Relaxed surfaces of Cr3Al7Te14 (P-3)

Miller indices refer to the conventional cell with roughly a = 10.9 Å, c = 14.0 Å. A slab's termination, or an adsorbate's site, needn't be the most stable one. Unless it was free, the lattice is the bulk crystal's, which may come from another functional.

A (0001) slab (14 Al, 6 Cr and 28 Te atoms, net moment 22 μB), relaxed in r2SCAN+rVV10:
48
Lattice="10.9374 0 0 -5.4687 9.472 0 0 0 24.765" pbc="T T F"
Te 5.469 3.157 7.144
Te 1.564 4.534 7.137
Te -2.324 5.85 7.137
Te 0.76 8.559 7.137
Te 2.334 0.457 7.229
Te 9.375 1.792 7.229
Te 4.698 7.223 7.229
Al 4.699 0.904 8.371
Al 0.795 2.315 8.43
Al 7.805 3.618 8.371
Al 3.902 4.95 8.371
Al 0 6.315 8.383
Al -3.861 7.626 8.43
Al 3.067 9.003 8.43
Te 4.74 0.899 10.941
Te 0.752 2.18 10.949
Te 7.789 3.655 10.941
Te 3.877 4.918 10.941
Te -3.957 7.731 10.949
Te 3.205 9.034 10.949
Te 0 6.315 10.966
Cr 7.102 1.343 12.376
Cr 3.081 2.65 12.376
Cr -0.754 3.993 12.389
Cr 6.223 5.479 12.376
Cr 2.388 6.822 12.389
Cr -1.634 8.129 12.389
Te 2.264 0.438 13.816
Te 9.426 1.741 13.816
Te 5.469 3.157 13.799
Te 1.592 4.554 13.824
Te -2.321 5.817 13.824
Te 4.717 7.292 13.816
Te 0.729 8.573 13.824
Al 2.402 0.469 16.335
Al 9.33 1.846 16.335
Al 4.674 7.157 16.335
Al 5.469 3.157 16.382
Al 1.567 4.522 16.395
Al -2.336 5.854 16.395
Al 0.769 8.568 16.395
Te 0.771 2.249 17.536
Te -3.906 7.68 17.536
Te 3.135 9.015 17.536
Te 4.709 0.913 17.628
Te 7.793 3.622 17.628
Te 3.904 4.938 17.628
Te 0 6.315 17.621
